Relaxed surfaces of MgSc3Cd4 (Im-3m)

Miller indices refer to the conventional cell with roughly a = 7.0 Å. A slab's termination, or an adsorbate's site, needn't be the most stable one. Unless it was free, the lattice is the bulk crystal's, which may come from another functional.

A (110) slab with Cd6Mg4Sc2 beyond the crystal's formula (10 Cd, 5 Mg and 5 Sc atoms), relaxed in r2SCAN:
20
Lattice="6.0711 0 0 -2.0237 5.7239 0 0 0 24.8141" pbc="T T F"
Mg 0 0 7.534
Cd 3.036 0 7.495
Cd -1.012 2.862 7.495
Mg 2.024 2.862 7.544
Sc 4.063 1.42 9.907
Sc -0.016 4.304 9.907
Cd 1.002 1.417 9.966
Cd 3.045 4.307 9.966
Mg 0 0 12.407
Cd 3.036 0 12.407
Cd -1.012 2.862 12.407
Sc 2.024 2.862 12.407
Cd 1.002 1.417 14.848
Cd 3.045 4.307 14.848
Sc 4.063 1.42 14.907
Sc -0.016 4.304 14.907
Mg 0 0 17.28
Cd 3.036 0 17.319
Cd -1.012 2.862 17.319
Mg 2.024 2.862 17.27

A (110) slab with Cd4Mg4 beyond the crystal's formula (20 Cd, 8 Mg and 12 Sc atoms), relaxed in r2SCAN:
40
Lattice="7.0104 0 0 0 9.9141 0 0 0 24.8141" pbc="T T F"
Mg 0 4.957 7.364
Mg 3.505 0 7.521
Cd 1.718 2.474 7.457
Cd 5.292 2.474 7.457
Sc 3.505 4.957 7.512
Cd 1.718 7.44 7.457
Cd 5.292 7.44 7.457
Mg 0 0 7.556
Sc 0 2.474 9.919
Sc 3.505 2.509 9.89
Cd 1.742 4.957 9.949
Cd 5.268 4.957 9.949
Sc 0 7.44 9.919
Sc 3.505 7.406 9.89
Cd 1.739 0 9.958
Cd 5.271 0 9.958
Mg 0 0 12.407
Sc 3.505 0 12.407
Cd 1.769 2.488 12.407
Cd 5.242 2.488 12.407
Sc 0 4.957 12.407
Mg 3.505 4.957 12.407
Cd 1.769 7.426 12.407
Cd 5.242 7.426 12.407
Cd 1.739 0 14.856
Cd 5.271 0 14.856
Sc 0 2.474 14.895
Sc 3.505 2.509 14.925
Cd 1.742 4.957 14.866
Cd 5.268 4.957 14.866
Sc 0 7.44 14.895
Sc 3.505 7.406 14.925
Mg 0 0 17.259
Mg 3.505 0 17.293
Sc 3.505 4.957 17.303
Cd 1.718 2.474 17.357
Cd 5.292 2.474 17.357
Mg 0 4.957 17.45
Cd 1.718 7.44 17.357
Cd 5.292 7.44 17.357

A (110) slab with Cd8Mg2Sc2 beyond the crystal's formula (12 Cd, 3 Mg and 5 Sc atoms), relaxed in r2SCAN:
20
Lattice="6.0711 0 0 -2.0237 5.7239 0 0 0 24.8141" pbc="T T F"
Cd 3.036 0 7.46
Cd -1.012 2.862 7.46
Cd 0 0 7.572
Mg 2.024 2.862 7.56
Sc 4.09 1.401 9.885
Sc -0.043 4.323 9.885
Cd 1.027 1.452 9.992
Cd 3.021 4.272 9.992
Mg 0 0 12.407
Cd 3.036 0 12.407
Cd -1.012 2.862 12.407
Sc 2.024 2.862 12.407
Cd 1.027 1.452 14.822
Cd 3.021 4.272 14.822
Sc 4.09 1.401 14.93
Sc -0.043 4.323 14.93
Cd 0 0 17.242
Mg 2.024 2.862 17.254
Cd 3.036 0 17.354
Cd -1.012 2.862 17.354

A (110) slab with Cd4Mg4 beyond the crystal's formula (20 Cd, 8 Mg and 12 Sc atoms), relaxed in r2SCAN:
40
Lattice="7.0104 0 0 0 9.9141 0 0 0 24.8141" pbc="T T F"
Cd 1.888 0 7.43
Cd 5.122 0 7.43
Mg 0 2.382 7.413
Mg 0 7.532 7.413
Sc 3.505 2.524 7.539
Cd 1.577 4.957 7.463
Cd 5.433 4.957 7.463
Sc 3.505 7.39 7.539
Sc 3.505 4.957 9.827
Sc 0 0 9.869
Cd 1.692 2.488 9.935
Cd 5.318 2.488 9.935
Cd 1.692 7.426 9.935
Cd 5.318 7.426 9.935
Mg 3.505 0 9.965
Mg 0 4.957 10.048
Cd 1.753 0 12.407
Cd 5.258 0 12.407
Sc 3.505 2.465 12.353
Cd 1.753 4.957 12.407
Cd 5.258 4.957 12.407
Sc 3.505 7.449 12.353
Sc 0 2.465 12.461
Sc 0 7.449 12.461
Mg 0 0 14.849
Mg 3.505 4.957 14.766
Sc 3.505 0 14.946
Cd 1.813 2.488 14.879
Cd 5.198 2.488 14.879
Cd 1.813 7.426 14.879
Cd 5.198 7.426 14.879
Sc 0 4.957 14.988
Sc 0 2.524 17.275
Sc 0 7.39 17.275
Cd 1.617 0 17.384
Cd 5.393 0 17.384
Mg 3.505 2.382 17.401
Cd 1.928 4.957 17.351
Cd 5.082 4.957 17.351
Mg 3.505 7.532 17.401

A (110) slab with Cd2MgSc beyond the crystal's formula (10 Cd, 3 Mg and 7 Sc atoms), relaxed in r2SCAN:
20
Lattice="6.0711 0 0 -2.0237 5.7239 0 0 0 24.8141" pbc="T T F"
Mg 2.024 2.862 7.378
Sc 0 0 7.502
Cd 3.036 0 7.471
Cd -1.012 2.862 7.471
Cd 1.015 1.435 9.926
Sc 4.055 1.426 9.905
Sc -0.007 4.298 9.905
Cd 3.032 4.288 9.926
Mg 0 0 12.407
Cd 3.036 0 12.407
Cd -1.012 2.862 12.407
Sc 2.024 2.862 12.407
Cd 1.015 1.435 14.888
Sc 4.055 1.426 14.909
Sc -0.007 4.298 14.909
Cd 3.032 4.288 14.888
Sc 0 0 17.312
Cd 3.036 0 17.343
Cd -1.012 2.862 17.343
Mg 2.024 2.862 17.436

A (110) slab with Cd8 beyond the crystal's formula (24 Cd, 4 Mg and 12 Sc atoms), relaxed in r2SCAN:
40
Lattice="7.0104 0 0 0 9.9141 0 0 0 24.8141" pbc="T T F"
Cd 1.872 0 7.373
Cd 5.139 0 7.373
Cd 0 2.368 7.437
Cd 1.55 4.957 7.447
Cd 5.461 4.957 7.447
Cd 0 7.546 7.437
Sc 3.505 2.523 7.544
Sc 3.505 7.392 7.544
Sc 3.505 4.957 9.806
Sc 0 0 9.853
Mg 3.505 0 9.942
Cd 1.705 2.488 9.956
Cd 5.305 2.488 9.956
Cd 1.705 7.426 9.956
Cd 5.305 7.426 9.956
Mg 0 4.957 10.068
Cd 1.753 0 12.407
Cd 5.258 0 12.407
Sc 3.505 2.462 12.358
Cd 1.753 4.957 12.407
Cd 5.258 4.957 12.407
Sc 3.505 7.452 12.358
Sc 0 2.462 12.457
Sc 0 7.452 12.457
Mg 3.505 4.957 14.746
Mg 0 0 14.872
Cd 1.8 2.488 14.859
Cd 5.211 2.488 14.859
Cd 1.8 7.426 14.859
Cd 5.211 7.426 14.859
Sc 3.505 0 14.961
Sc 0 4.957 15.008
Sc 0 2.523 17.27
Sc 0 7.392 17.27
Cd 1.633 0 17.441
Cd 5.377 0 17.441
Cd 3.505 2.368 17.377
Cd 1.956 4.957 17.367
Cd 5.055 4.957 17.367
Cd 3.505 7.546 17.377

A (110) slab with Cd4Sc4 beyond the crystal's formula (20 Cd, 4 Mg and 16 Sc atoms), relaxed in r2SCAN:
40
Lattice="7.0104 0 0 0 9.9141 0 0 0 24.8141" pbc="T T F"
Sc 0 0 7.421
Cd 1.783 2.481 7.444
Cd 5.227 2.481 7.444
Mg 0 4.957 7.392
Cd 1.783 7.433 7.444
Cd 5.227 7.433 7.444
Sc 3.505 4.957 7.486
Sc 3.505 0 7.562
Sc 0 2.472 9.869
Cd 1.736 4.957 9.9
Cd 5.275 4.957 9.9
Sc 0 7.442 9.869
Cd 1.697 0 9.984
Cd 5.313 0 9.984
Sc 3.505 2.504 9.956
Sc 3.505 7.41 9.956
Mg 0 0 12.407
Sc 3.505 0 12.407
Cd 1.712 2.45 12.407
Cd 5.299 2.45 12.407
Sc 0 4.957 12.407
Mg 3.505 4.957 12.407
Cd 1.712 7.465 12.407
Cd 5.299 7.465 12.407
Cd 1.697 0 14.83
Cd 5.313 0 14.83
Sc 0 2.472 14.945
Sc 3.505 2.504 14.858
Cd 1.736 4.957 14.914
Cd 5.275 4.957 14.914
Sc 0 7.442 14.945
Sc 3.505 7.41 14.858
Sc 3.505 0 17.252
Sc 3.505 4.957 17.328
Sc 0 0 17.393
Cd 1.783 2.481 17.37
Cd 5.227 2.481 17.37
Mg 0 4.957 17.422
Cd 1.783 7.433 17.37
Cd 5.227 7.433 17.37
